Relaxed crystal structures

Li3O (Fd-3m), relaxed in r2SCAN:
{"group": "Fd-3m", "origin": 2, "cell": {"a": 9.805}, "sites": [["Li", "48f", 0.3236, 0.125, 0.125], ["O", "16c", 0, 0, 0]]}

Li3O (P-3m1), relaxed in r2SCAN:
{"group": "P-3m1", "cell": {"a": 3.321, "c": 8.505}, "sites": [["O", "2d", "1/3", "2/3", 0.1526], ["Li", "2d", "2/3", "1/3", 0.0782], ["Li", "2c", 0, 0, 0.2214], ["Li", "2d", "1/3", "2/3", 0.3925]]}

Li3O (R-3), relaxed in r2SCAN:
{"group": "R-3", "cell": {"a": 5.161, "c": 15.452}, "sites": [["O", "6c", 0, 0, 0.3362], ["Li", "18f", 0.4073, 0.4023, 0.0662]]}

Li3O (P-3m1), relaxed in r2SCAN:
{"group": "P-3m1", "cell": {"a": 3.223, "c": 101.366}, "sites": [["O", "2d", "1/3", "2/3", 0.0131], ["O", "2c", 0, 0, 0.0392], ["O", "2d", "2/3", "1/3", 0.0653], ["O", "2d", "1/3", "2/3", 0.0914], ["O", "2c", 0, 0, 0.1174], ["O", "2d", "2/3", "1/3", 0.1435], ["O", "2d", "1/3", "2/3", 0.1696], ["O", "2c", 0, 0, 0.1957], ["O", "2d", "2/3", "1/3", 0.2218], ["O", "2d", "1/3", "2/3", 0.2479], ["Li", "2d", "2/3", "1/3", 0.0065], ["Li", "2c", 0, 0, 0.0196], ["Li", "2d", "1/3", "2/3", 0.0326], ["Li", "2d", "2/3", "1/3", 0.0457], ["Li", "2c", 0, 0, 0.0587], ["Li", "2d", "1/3", "2/3", 0.0718], ["Li", "2d", "2/3", "1/3", 0.0848], ["Li", "2c", 0, 0, 0.0979], ["Li", "2d", "1/3", "2/3", 0.1109], ["Li", "2d", "2/3", "1/3", 0.124], ["Li", "2c", 0, 0, 0.137], ["Li", "2d", "1/3", "2/3", 0.1501], ["Li", "2d", "2/3", "1/3", 0.1631], ["Li", "2c", 0, 0, 0.1761], ["Li", "2d", "1/3", "2/3", 0.1892], ["Li", "2d", "2/3", "1/3", 0.2022], ["Li", "2c", 0, 0, 0.2153], ["Li", "2d", "1/3", "2/3", 0.2283], ["Li", "2d", "2/3", "1/3", 0.2414], ["Li", "2c", 0, 0, 0.2538], ["Li", "2d", "1/3", "2/3", 0.2705], ["Li", "2d", "2/3", "1/3", 0.2924], ["Li", "2c", 0, 0, 0.317], ["Li", "2d", "1/3", "2/3", 0.3415], ["Li", "2d", "2/3", "1/3", 0.366], ["Li", "2c", 0, 0, 0.3903], ["Li", "2d", "1/3", "2/3", 0.4146], ["Li", "2d", "2/3", "1/3", 0.4389], ["Li", "2c", 0, 0, 0.4633], ["Li", "2d", "1/3", "2/3", 0.4878]]}

Li3O (P4/nmm), relaxed in r2SCAN:
{"group": "P4/nmm", "origin": 2, "cell": {"a": 3.245, "c": 84.425}, "sites": [["O", "2c", 0.25, 0.25, 0.0135], ["O", "2c", 0.75, 0.75, 0.0406], ["O", "2c", 0.25, 0.25, 0.0677], ["O", "2c", 0.75, 0.75, 0.0947], ["O", "2c", 0.25, 0.25, 0.1218], ["O", "2c", 0.75, 0.75, 0.1489], ["O", "2c", 0.25, 0.25, 0.1759], ["O", "2c", 0.75, 0.75, 0.203], ["O", "2c", 0.25, 0.25, 0.2301], ["O", "2c", 0.75, 0.75, 0.2572], ["Li", "2a", 0.75, 0.25, 0], ["Li", "4f", 0.75, 0.25, 0.0271], ["Li", "4f", 0.75, 0.25, 0.0541], ["Li", "4f", 0.75, 0.25, 0.0812], ["Li", "4f", 0.75, 0.25, 0.1083], ["Li", "4f", 0.75, 0.25, 0.1353], ["Li", "4f", 0.75, 0.25, 0.1624], ["Li", "4f", 0.75, 0.25, 0.1895], ["Li", "4f", 0.75, 0.25, 0.2165], ["Li", "4f", 0.75, 0.25, 0.2436], ["Li", "4f", 0.75, 0.25, 0.2706], ["Li", "2c", 0.75, 0.75, 0.3], ["Li", "2c", 0.25, 0.25, 0.3234], ["Li", "2c", 0.75, 0.75, 0.3464], ["Li", "2c", 0.25, 0.25, 0.3703], ["Li", "2c", 0.75, 0.75, 0.394], ["Li", "2c", 0.25, 0.25, 0.4175], ["Li", "2c", 0.75, 0.75, 0.4412], ["Li", "2c", 0.25, 0.25, 0.4647], ["Li", "2c", 0.75, 0.75, 0.4882]]}

Li3O (Pmmn), no spin, relaxed in r2SCAN:
{"group": "Pmmn", "origin": 2, "cell": {"a": 3.243, "b": 3.243, "c": 85.134}, "sites": [["O", "2a", 0.25, 0.25, 0.0134], ["O", "2a", 0.75, 0.75, 0.0403], ["O", "2a", 0.25, 0.25, 0.0671], ["O", "2a", 0.75, 0.75, 0.0939], ["O", "2a", 0.25, 0.25, 0.1208], ["O", "2a", 0.75, 0.75, 0.1476], ["O", "2a", 0.25, 0.25, 0.1745], ["O", "2a", 0.75, 0.75, 0.2013], ["O", "2a", 0.25, 0.25, 0.2282], ["O", "2a", 0.75, 0.75, 0.2551], ["Li", "2b", 0.75, 0.25, 0], ["Li", "2b", 0.75, 0.25, 0.0268], ["Li", "2b", 0.25, 0.75, 0.0268], ["Li", "2b", 0.75, 0.25, 0.0537], ["Li", "2b", 0.25, 0.75, 0.0537], ["Li", "2b", 0.75, 0.25, 0.0805], ["Li", "2b", 0.25, 0.75, 0.0805], ["Li", "2b", 0.75, 0.25, 0.1074], ["Li", "2b", 0.25, 0.75, 0.1074], ["Li", "2b", 0.75, 0.25, 0.1342], ["Li", "2b", 0.25, 0.75, 0.1342], ["Li", "2b", 0.75, 0.25, 0.161], ["Li", "2b", 0.25, 0.75, 0.1611], ["Li", "2b", 0.75, 0.25, 0.1877], ["Li", "2b", 0.25, 0.75, 0.1881], ["Li", "2b", 0.75, 0.25, 0.2142], ["Li", "2b", 0.25, 0.75, 0.2153], ["Li", "2b", 0.75, 0.25, 0.2403], ["Li", "2b", 0.25, 0.75, 0.2432], ["Li", "2b", 0.75, 0.25, 0.2656], ["Li", "2b", 0.25, 0.75, 0.2749], ["Li", "2b", 0.75, 0.25, 0.2999], ["Li", "2b", 0.25, 0.75, 0.3242], ["Li", "2b", 0.75, 0.25, 0.3472], ["Li", "2b", 0.25, 0.75, 0.3709], ["Li", "2b", 0.75, 0.25, 0.3943], ["Li", "2b", 0.25, 0.75, 0.4177], ["Li", "2b", 0.75, 0.25, 0.4413], ["Li", "2b", 0.25, 0.75, 0.4648], ["Li", "2b", 0.75, 0.25, 0.4883]]}

Li3O (Pmmn), relaxed in r2SCAN:
{"group": "Pmmn", "origin": 2, "cell": {"a": 4.584, "b": 3.199, "c": 63.157}, "sites": [["O", "2a", 0.25, 0.25, 0.0128], ["O", "2a", 0.75, 0.75, 0.0385], ["O", "2a", 0.25, 0.25, 0.0642], ["O", "2a", 0.75, 0.75, 0.0899], ["O", "2a", 0.25, 0.25, 0.1156], ["O", "2a", 0.75, 0.75, 0.1412], ["O", "2a", 0.25, 0.25, 0.167], ["O", "2a", 0.75, 0.75, 0.1924], ["O", "2a", 0.25, 0.25, 0.2187], ["O", "2a", 0.75, 0.75, 0.2427], ["Li", "4f", -0.0002, 0.75, 0.0128], ["Li", "4f", 0.0002, 0.25, 0.0385], ["Li", "4f", -0.0002, 0.75, 0.0642], ["Li", "4f", 0.0001, 0.25, 0.0899], ["Li", "4f", -0.0002, 0.75, 0.1155], ["Li", "4f", 0.0001, 0.25, 0.1412], ["Li", "4f", -0.0003, 0.75, 0.1669], ["Li", "4f", -0.0005, 0.25, 0.1926], ["Li", "4f", 0.0008, 0.75, 0.2182], ["Li", "4f", -0.0089, 0.25, 0.2438], ["Li", "2a", 0.75, 0.75, 0.2722], ["Li", "2a", 0.25, 0.25, 0.297], ["Li", "2a", 0.75, 0.75, 0.3197], ["Li", "2a", 0.25, 0.25, 0.3448], ["Li", "2a", 0.75, 0.75, 0.368], ["Li", "2a", 0.25, 0.25, 0.3924], ["Li", "2a", 0.75, 0.75, 0.4159], ["Li", "2a", 0.25, 0.25, 0.4402], ["Li", "2a", 0.75, 0.75, 0.464], ["Li", "2a", 0.25, 0.25, 0.4881]]}

Li3O (P-3m1), relaxed in r2SCAN:
{"group": "P-3m1", "cell": {"a": 3.211, "c": 104.436}, "sites": [["O", "2d", "1/3", "2/3", 0.0127], ["O", "2c", 0, 0, 0.0381], ["O", "2d", "2/3", "1/3", 0.0634], ["O", "2d", "1/3", "2/3", 0.0888], ["O", "2c", 0, 0, 0.1142], ["O", "2d", "2/3", "1/3", 0.1396], ["O", "2d", "1/3", "2/3", 0.1649], ["O", "2c", 0, 0, 0.1903], ["O", "2d", "2/3", "1/3", 0.2157], ["O", "2d", "1/3", "2/3", 0.2411], ["Li", "2d", "2/3", "1/3", 0.0063], ["Li", "2c", 0, 0, 0.019], ["Li", "2d", "1/3", "2/3", 0.0317], ["Li", "2d", "2/3", "1/3", 0.0444], ["Li", "2c", 0, 0, 0.0571], ["Li", "2d", "1/3", "2/3", 0.0698], ["Li", "2d", "2/3", "1/3", 0.0825], ["Li", "2c", 0, 0, 0.0952], ["Li", "2d", "1/3", "2/3", 0.1078], ["Li", "2d", "2/3", "1/3", 0.1205], ["Li", "2c", 0, 0, 0.1332], ["Li", "2d", "1/3", "2/3", 0.1459], ["Li", "2d", "2/3", "1/3", 0.1586], ["Li", "2c", 0, 0, 0.1713], ["Li", "2d", "1/3", "2/3", 0.184], ["Li", "2d", "2/3", "1/3", 0.1967], ["Li", "2c", 0, 0, 0.2093], ["Li", "2d", "1/3", "2/3", 0.222], ["Li", "2d", "2/3", "1/3", 0.2348], ["Li", "2c", 0, 0, 0.2473], ["Li", "2d", "2/3", "1/3", 0.276], ["Li", "2d", "1/3", "2/3", 0.2987], ["Li", "2c", 0, 0, 0.3224], ["Li", "2d", "2/3", "1/3", 0.3461], ["Li", "2d", "1/3", "2/3", 0.3699], ["Li", "2c", 0, 0, 0.3936], ["Li", "2d", "2/3", "1/3", 0.4172], ["Li", "2d", "1/3", "2/3", 0.4409], ["Li", "2c", 0, 0, 0.4645], ["Li", "2d", "2/3", "1/3", 0.4882]]}

Li3O (P63/mcm), relaxed in r2SCAN:
{"group": "P6_3/mcm", "cell": {"a": 5.526, "c": 5.347}, "sites": [["O", "2b", 0, 0, 0], ["Li", "6g", 0.2378, 0, 0.25]]}

Li3O (P21/m), relaxed in r2SCAN:
{"group": "P2_1/m", "cell": {"a": 3.2, "b": 4.585, "c": 63.16, "beta": 91.65}, "sites": [["O", "2e", 0.2573, 0.25, 0.0128], ["O", "2e", 0.7718, 0.75, 0.0385], ["O", "2e", 0.2864, 0.25, 0.0642], ["O", "2e", 0.8009, 0.75, 0.0899], ["O", "2e", 0.3154, 0.25, 0.1156], ["O", "2e", 0.83, 0.75, 0.1412], ["O", "2e", 0.3446, 0.25, 0.167], ["O", "2e", 0.859, 0.75, 0.1925], ["O", "2e", 0.3739, 0.25, 0.2187], ["O", "2e", 0.8876, 0.75, 0.2428], ["Li", "4f", 0.7573, -0.0002, 0.0128], ["Li", "4f", 0.2718, 0.0002, 0.0385], ["Li", "4f", 0.7864, -0.0002, 0.0642], ["Li", "4f", 0.3009, 0.0001, 0.0899], ["Li", "4f", 0.8154, -0.0002, 0.1156], ["Li", "4f", 0.33, 0.0001, 0.1413], ["Li", "4f", 0.8445, -0.0003, 0.1669], ["Li", "4f", 0.3591, -0.0005, 0.1927], ["Li", "4f", 0.8736, 0.0007, 0.2183], ["Li", "4f", 0.3882, -0.0089, 0.2439], ["Li", "2e", 0.9048, 0.75, 0.2723], ["Li", "2e", 0.4263, 0.25, 0.2971], ["Li", "2e", 0.9494, 0.75, 0.3198], ["Li", "2e", 0.4807, 0.25, 0.3449], ["Li", "2e", 1.0135, 0.75, 0.3681], ["Li", "2e", 0.552, 0.25, 0.3925], ["Li", "2e", 0.0909, 0.75, 0.416], ["Li", "2e", 0.6362, 0.25, 0.4403], ["Li", "2e", 0.1811, 0.75, 0.464], ["Li", "2e", 0.7277, 0.25, 0.4881]]}

Li3O (P-3m1), relaxed in r2SCAN:
{"group": "P-3m1", "cell": {"a": 3.225, "c": 60.353}, "sites": [["Li", "2c", 0, 0, 0.0329], ["Li", "2c", 0, 0, 0.0986], ["Li", "2c", 0, 0, 0.1643], ["Li", "2c", 0, 0, 0.2301], ["Li", "2c", 0, 0, 0.3157], ["Li", "2c", 0, 0, 0.3981], ["Li", "2d", "1/3", "2/3", 0.0109], ["Li", "2d", "1/3", "2/3", 0.0767], ["Li", "2d", "1/3", "2/3", 0.1424], ["Li", "2d", "1/3", "2/3", 0.208], ["Li", "2d", "1/3", "2/3", 0.2788], ["Li", "2d", "1/3", "2/3", 0.4798], ["Li", "2d", "1/3", "2/3", 0.561], ["Li", "2d", "1/3", "2/3", 0.643], ["Li", "2d", "1/3", "2/3", 0.7491], ["Li", "2d", "1/3", "2/3", 0.8138], ["Li", "2d", "1/3", "2/3", 0.8795], ["Li", "2d", "1/3", "2/3", 0.9452], ["O", "2c", 0, 0, 0.0657], ["O", "2c", 0, 0, 0.1971], ["O", "2d", "1/3", "2/3", 0.1095], ["O", "2d", "1/3", "2/3", 0.2409], ["O", "2d", "1/3", "2/3", 0.8467], ["O", "2d", "1/3", "2/3", 0.9781]]}
